Relaxed structures: Fm-3m ThN(100) on Pbca ZnAs(001)

6 cells of ThN(100) on 2 of ZnAs(001), with [011] along [010]; the film is strained by +3.4% and −1.1% in the plane and −0.6% along its normal. The learned potential PET-MAD placed the film on the substrate, for up to three pairs of terminations. DFT then relaxed up to 6 Å on each side of the interface, with the rest of the substrate held and the rest of the film rigid, and the same atoms of each slab alone.

The interface (48 As, 30 N, 30 Th and 48 Zn atoms), relaxed in r2SCAN+rVV10:
156
Lattice="0 7.2148 0 -11.3219 0 0 0 0 48" pbc="T T F"
As -6.434 0.39 7.407
As -0.773 0.39 7.407
As -7.722 4 7.404
As -2.061 4 7.404
Zn -5.731 2.583 7.958
Zn -0.07 2.583 7.958
Zn -8.428 6.191 7.954
Zn -2.767 6.191 7.954
As -9.241 3.061 9.065
As -3.58 3.061 9.065
As -10.578 6.665 9.066
As -4.917 6.665 9.066
Zn -8.017 1.008 9.369
Zn -2.356 1.008 9.369
Zn -6.15 4.617 9.367
Zn -0.489 4.617 9.367
Zn -11.046 0.868 11.044
Zn -5.385 0.868 11.044
Zn -8.767 4.474 11.046
Zn -3.106 4.474 11.046
As -6.458 3.087 11.309
As -0.797 3.087 11.309
As -7.694 6.692 11.31
As -2.034 6.692 11.31
As -9.269 0.534 12.823
As -3.608 0.534 12.823
As -10.545 4.141 12.823
As -4.884 4.141 12.823
Zn -8.271 2.771 13.063
Zn -2.61 2.771 13.063
Zn -5.881 6.379 13.063
Zn -0.22 6.379 13.063
Zn -11.102 2.771 14.819
Zn -5.441 2.771 14.819
Zn -8.712 6.379 14.819
Zn -3.051 6.379 14.819
As -6.438 0.534 15.059
As -0.777 0.534 15.059
As -7.714 4.141 15.059
As -2.053 4.141 15.059
As -9.269 3.074 16.588
As -3.608 3.074 16.588
As -10.545 6.681 16.588
As -4.884 6.681 16.588
Zn -8.271 0.836 16.828
Zn -2.61 0.836 16.828
Zn -5.881 4.444 16.828
Zn -0.22 4.444 16.828
Zn -11.102 0.836 18.584
Zn -5.441 0.836 18.584
Zn -8.712 4.444 18.584
Zn -3.051 4.444 18.584
As -6.438 3.074 18.824
As -0.777 3.074 18.824
As -7.714 6.681 18.824
As -2.053 6.681 18.824
As -9.269 0.534 20.353
As -3.608 0.534 20.353
As -10.545 4.141 20.353
As -4.884 4.141 20.353
Zn -8.271 2.771 20.593
Zn -2.61 2.771 20.593
Zn -5.881 6.379 20.593
Zn -0.22 6.379 20.593
Zn -11.102 2.771 22.349
Zn -5.441 2.771 22.349
Zn -8.712 6.379 22.349
Zn -3.051 6.379 22.349
As -6.438 0.534 22.589
As -0.777 0.534 22.589
As -7.714 4.141 22.589
As -2.053 4.141 22.589
As -9.261 3.054 24.127
As -3.602 3.068 24.095
As -10.552 6.661 24.126
As -4.889 6.676 24.095
Zn -2.643 0.842 24.319
Zn -5.847 4.45 24.317
Zn -8.257 0.796 24.435
Zn -0.235 4.403 24.433
Zn -5.548 0.849 26.029
Zn -11.168 0.893 26.036
Zn -8.647 4.499 26.041
Zn -2.945 4.458 26.029
As -6.424 3.112 26.301
As -2.067 6.719 26.304
As -0.802 3.071 26.641
As -7.691 6.677 26.647
As -3.755 0.568 27.672
As -4.737 4.174 27.673
As -9.473 0.681 27.798
As -10.342 4.282 27.804
Zn -8.228 2.773 28.001
Zn -0.255 6.381 27.997
Zn -2.671 2.694 28.355
Zn -5.817 6.301 28.356
Th -8.03 0.932 30.52
Th -0.394 0.895 30.537
N -2.359 2.744 30.495
Th -8.085 4.496 30.538
Th -0.462 4.546 30.521
N -6.122 6.348 30.499
Th -4.226 0.909 30.604
Th -4.26 4.516 30.604
N -9.927 2.621 30.876
N -6.006 2.672 30.875
N -9.872 6.24 30.874
N -2.478 6.276 30.875
N -0.466 0.896 32.932
N -8.018 4.501 32.932
N -8.001 0.873 32.965
N -4.248 0.89 33.027
N -4.236 4.498 33.028
N -0.483 4.482 32.963
Th -9.9 2.692 33.216
Th -6.148 2.698 33.215
Th -2.342 2.697 33.21
Th -9.906 6.298 33.215
Th -6.142 6.303 33.211
Th -2.336 6.308 33.215
Th -8.015 0.884 35.7
Th -4.241 0.884 35.7
Th -0.468 0.884 35.7
N -9.902 2.687 35.7
N -6.128 2.687 35.7
N -2.354 2.687 35.7
Th -8.015 4.491 35.7
Th -4.241 4.491 35.7
Th -0.468 4.491 35.7
N -9.902 6.295 35.7
N -6.128 6.295 35.7
N -2.354 6.295 35.7
Th -9.899 2.686 38.185
Th -6.125 2.686 38.185
Th -2.351 2.686 38.185
Th -9.899 6.293 38.185
Th -6.125 6.293 38.185
Th -2.351 6.293 38.185
N -8.012 0.885 38.326
N -4.238 0.885 38.326
N -0.464 0.885 38.326
N -8.012 4.492 38.326
N -4.238 4.492 38.326
N -0.464 4.492 38.326
N -9.893 2.689 40.611
N -6.119 2.689 40.611
N -2.345 2.689 40.611
N -9.893 6.297 40.611
N -6.119 6.297 40.611
N -2.345 6.297 40.611
Th -8.013 0.881 40.682
Th -4.239 0.881 40.682
Th -0.465 0.881 40.682
Th -8.013 4.488 40.682
Th -4.239 4.488 40.682
Th -0.465 4.488 40.682

The strained slab of Fm-3m ThN(100) alone (30 N and 30 Th atoms), relaxed in r2SCAN+rVV10:
60
Lattice="0 7.2148 0 -11.3219 0 0 0 0 23.04" pbc="T T F"
Th -8.017 0.768 6.493
Th -4.242 0.767 6.492
Th -0.468 0.767 6.492
N -9.896 2.578 6.518
N -6.123 2.581 6.518
N -2.349 2.579 6.519
Th -8.015 4.374 6.493
Th -4.243 4.375 6.492
Th -0.468 4.375 6.492
N -9.899 6.189 6.518
N -6.12 6.185 6.518
N -2.348 6.187 6.519
N -8.016 0.769 8.824
N -4.242 0.769 8.822
N -0.468 0.769 8.822
N -8.015 4.376 8.824
N -4.242 4.376 8.822
N -0.468 4.376 8.822
Th -9.902 2.574 9.044
Th -6.128 2.573 9.044
Th -2.354 2.573 9.044
Th -9.902 6.18 9.044
Th -6.129 6.181 9.044
Th -2.355 6.18 9.044
Th -8.015 0.77 11.519
Th -4.241 0.77 11.519
Th -0.468 0.77 11.519
N -9.902 2.573 11.519
N -6.128 2.573 11.519
N -2.354 2.573 11.519
Th -8.015 4.377 11.519
Th -4.241 4.377 11.519
Th -0.468 4.377 11.519
N -9.902 6.181 11.519
N -6.128 6.181 11.519
N -2.354 6.181 11.519
Th -9.899 2.571 14.005
Th -6.125 2.571 14.005
Th -2.351 2.571 14.005
Th -9.899 6.179 14.005
Th -6.125 6.179 14.005
Th -2.351 6.179 14.005
N -8.012 0.771 14.146
N -4.238 0.771 14.146
N -0.464 0.771 14.146
N -8.012 4.378 14.146
N -4.238 4.378 14.146
N -0.464 4.378 14.146
N -9.893 2.575 16.431
N -6.119 2.575 16.431
N -2.345 2.575 16.431
N -9.893 6.183 16.431
N -6.119 6.183 16.431
N -2.345 6.183 16.431
Th -8.013 0.767 16.502
Th -4.239 0.767 16.502
Th -0.465 0.767 16.502
Th -8.013 4.374 16.502
Th -4.239 4.374 16.502
Th -0.465 4.374 16.502
